Relaxed crystal structures

Ti2Nb2GaC3 (P63/mmc), relaxed in r2SCAN:
{"group": "P6_3/mmc", "cell": {"a": 3.124, "c": 23.553}, "sites": [["Ti", "4e", 0, 0, 0.1591], ["Nb", "4f", "1/3", "2/3", 0.0559], ["Ga", "2c", "1/3", "2/3", 0.25], ["C", "2a", 0, 0, 0], ["C", "4f", "1/3", "2/3", 0.6129]]}

HfNb2C2 (R3m), relaxed in r2SCAN:
{"group": "R3m", "cell": {"a": 3.204, "c": 22.852}, "sites": [["Nb", "3a", 0, 0, 0], ["Nb", "3a", 0, 0, 0.2258], ["Hf", "3a", 0, 0, 0.7796], ["C", "3a", 0, 0, 0.391], ["C", "3a", 0, 0, 0.6089]]}
